Relaxed surfaces of Ge7Hf6Se7 (P4/nmm)

Miller indices refer to the conventional cell with roughly a = 3.7 Å, c = 55.3 Å. A slab's termination, or an adsorbate's site, needn't be the most stable one. Unless it was free, the lattice is the bulk crystal's, which may come from another functional.

A (111) slab (56 Ge, 48 Hf and 56 Se atoms), relaxed in r2SCAN+rVV10 with the first 64 atoms held:
160
Lattice="5.2479 0 0 2.6239 55.1664 0 0 0 25.9154" pbc="T T F"
Se 5.248 11.885 10.939
Ge 3.936 39.502 10.941
Ge 6.56 39.502 10.941
Hf 2.624 12.846 10.985
Hf 5.248 17.11 11.188
Se 2.624 18.071 11.234
Se 5.248 20.039 11.327
Ge 3.936 47.658 11.329
Ge 6.56 47.658 11.329
Hf 2.624 21.001 11.373
Hf 5.248 25.264 11.576
Se 2.624 26.225 11.622
Se 5.248 28.193 11.716
Hf 2.624 29.154 11.761
Ge 1.312 6.759 12.009
Ge 3.936 6.759 12.009
Hf 5.248 33.417 11.964
Se 2.624 34.379 12.01
Se 5.248 36.346 12.104
Hf 2.624 37.308 12.15
Ge 1.312 14.916 12.397
Ge 3.936 14.916 12.397
Hf 5.248 41.572 12.353
Se 2.624 42.533 12.399
Se 5.248 44.501 12.492
Hf 2.624 45.465 12.538
Hf 5.248 49.744 12.742
Ge 1.312 23.07 12.785
Ge 3.936 23.07 12.785
Se 2.624 50.65 12.785
Se 5.248 52.607 12.878
Ge 2.624 53.289 12.911
Ge 2.624 1.003 13.048
Se 5.248 1.686 13.08
Se 2.624 3.643 13.174
Hf 5.248 4.549 13.217
Ge 3.936 31.223 13.173
Ge 6.56 31.223 13.173
Hf 2.624 8.828 13.42
Se 5.248 9.791 13.466
Se 2.624 11.76 13.56
Hf 5.248 12.721 13.606
Ge 3.936 39.377 13.562
Ge 6.56 39.377 13.562
Hf 2.624 16.985 13.809
Se 5.248 17.946 13.855
Se 2.624 19.914 13.948
Hf 5.248 20.876 13.994
Ge 3.936 47.533 13.95
Ge 6.56 47.533 13.95
Hf 2.624 25.139 14.197
Se 5.248 26.1 14.243
Se 2.624 28.068 14.337
Hf 5.248 29.029 14.382
Ge 1.312 6.635 14.63
Ge 3.936 6.635 14.63
Hf 2.624 33.292 14.585
Se 5.248 34.254 14.631
Se 2.624 36.221 14.725
Hf 5.248 37.183 14.771
Ge 1.312 14.791 15.018
Ge 3.936 14.791 15.018
Hf 2.624 41.447 14.974
Se 5.248 42.408 15.02
Se 2.624 50.474 7.323
Se 5.248 52.553 7.252
Se 5.248 2.214 7.464
Ge 2.624 53.048 7.492
Ge 1.312 23.319 7.562
Ge 3.936 23.319 7.562
Ge 2.624 1.686 7.687
Se 2.624 4.265 7.704
Hf 5.248 49.874 7.835
Se 5.248 10.014 8.07
Se 2.624 12.119 8.149
Hf 5.248 4.817 8.253
Se 5.248 18.132 8.441
Ge 3.938 39.606 8.36
Ge 6.557 39.606 8.36
Hf 2.624 9.293 8.521
Hf 5.248 12.844 8.625
Se 2.624 20.16 8.609
Ge 3.925 47.623 8.682
Ge 6.57 47.623 8.682
Hf 2.624 17.365 8.831
Hf 5.248 21.066 8.851
Se 5.248 26.365 8.907
Se 2.624 28.401 8.933
Hf 2.624 25.44 9.059
Ge 1.323 6.99 9.246
Ge 3.925 6.99 9.246
Se 5.248 34.434 9.219
Hf 5.248 29.131 9.393
Se 2.624 36.464 9.395
Ge 1.311 15.052 9.581
Ge 3.937 15.052 9.581
Hf 2.624 33.665 9.608
Hf 5.248 37.369 9.633
Se 5.248 42.658 9.693
Ge 5.248 53.353 9.741
Hf 2.624 41.73 9.847
Se 2.624 44.582 9.81
Ge 5.248 1.243 9.906
Hf 5.248 45.48 10.046
Se 2.624 52.706 10.035
Ge 1.312 23.196 10.133
Ge 3.936 23.196 10.133
Hf 2.624 49.842 10.133
Se 2.624 1.867 10.236
Se 5.248 50.784 10.214
Ge 3.936 31.357 10.367
Ge 6.56 31.357 10.367
Se 5.248 3.782 10.58
Hf 2.624 4.72 10.561
Hf 5.248 8.989 10.823
Se 2.624 9.979 10.948
Se 2.624 44.31 14.995
Hf 5.248 45.315 15.112
Hf 2.624 49.66 15.27
Ge 5.248 53.002 15.387
Ge 5.248 1.04 15.529
Se 5.248 50.452 15.507
Ge 1.312 22.936 15.592
Ge 3.936 22.936 15.592
Se 2.624 52.384 15.619
Hf 2.624 4.389 15.736
Se 2.624 1.63 15.799
Ge 3.936 31.097 15.825
Ge 6.56 31.097 15.825
Se 5.248 3.578 15.915
Hf 5.248 8.776 15.926
Hf 2.624 12.553 16.113
Se 2.624 9.681 16.157
Se 5.248 11.624 16.254
Hf 5.248 16.921 16.326
Hf 2.624 20.627 16.351
Ge 3.94 39.251 16.385
Ge 6.556 39.251 16.385
Se 2.624 17.827 16.564
Hf 5.248 25.161 16.566
Ge 3.932 47.432 16.635
Ge 6.563 47.432 16.635
Se 5.248 19.858 16.738
Hf 2.624 28.853 16.899
Se 2.624 25.892 17.025
Se 5.248 27.928 17.052
Hf 5.248 33.229 17.108
Hf 2.624 36.936 17.127
Ge 1.309 6.537 17.207
Ge 3.939 6.537 17.207
Se 2.624 34.137 17.349
Hf 5.248 41.48 17.338
Hf 2.624 45.107 17.389
Se 5.248 36.163 17.516
Ge 1.309 14.677 17.596
Ge 3.939 14.677 17.596
Se 2.624 42.223 17.788
Se 5.248 44.354 17.846
Ge 3.936 30.974 18.396
Ge 6.56 30.974 18.396
